Relaxed surfaces of Ca2Ra2Bi2O (I4/mmm)

Miller indices refer to the conventional cell with roughly a = 5.0 Å, c = 18.3 Å. A slab's termination, or an adsorbate's site, needn't be the most stable one. Unless it was free, the lattice is the bulk crystal's, which may come from another functional.

A (001) slab (4 Bi, 4 Ca, 2 O and 4 Ra atoms), relaxed in r2SCAN+rVV10:
14
Lattice="5.0049 0 0 0 5.0049 0 0 0 31.0331" pbc="T T F"
Ra 0 0 8.019
Bi 2.502 2.502 8.709
O 0 0 10.892
Ca 2.502 0 10.945
Ca 0 2.502 10.945
Bi 2.502 2.502 13.219
Ra 0 0 13.972
Ra 2.502 2.502 17.062
Bi 0 0 17.814
Ca 2.502 0 20.088
Ca 0 2.502 20.088
O 2.502 2.502 20.142
Bi 0 0 22.325
Ra 2.502 2.502 23.015

A (001) slab (6 Bi, 6 Ca, 3 O and 6 Ra atoms), relaxed in r2SCAN+rVV10 with the first 7 atoms held:
21
Lattice="5.0049 0 0 0 5.0049 0 0 0 40.1468" pbc="T T F"
Ra 2.502 2.502 17.074
Bi 0 0 17.818
Ca 2.502 0 20.073
Ca 0 2.502 20.073
O 2.502 2.502 20.073
Bi 0 0 22.329
Ra 2.502 2.502 23.073
Ra 0 0 8.019
Bi 2.502 2.502 8.709
O 0 0 10.892
Ca 2.502 0 10.945
Ca 0 2.502 10.945
Bi 2.502 2.502 13.219
Ra 0 0 13.972
Ra 0 0 26.175
Bi 2.502 2.502 26.927
Ca 2.502 0 29.202
Ca 0 2.502 29.202
O 0 0 29.255
Bi 2.502 2.502 31.438
Ra 0 0 32.128
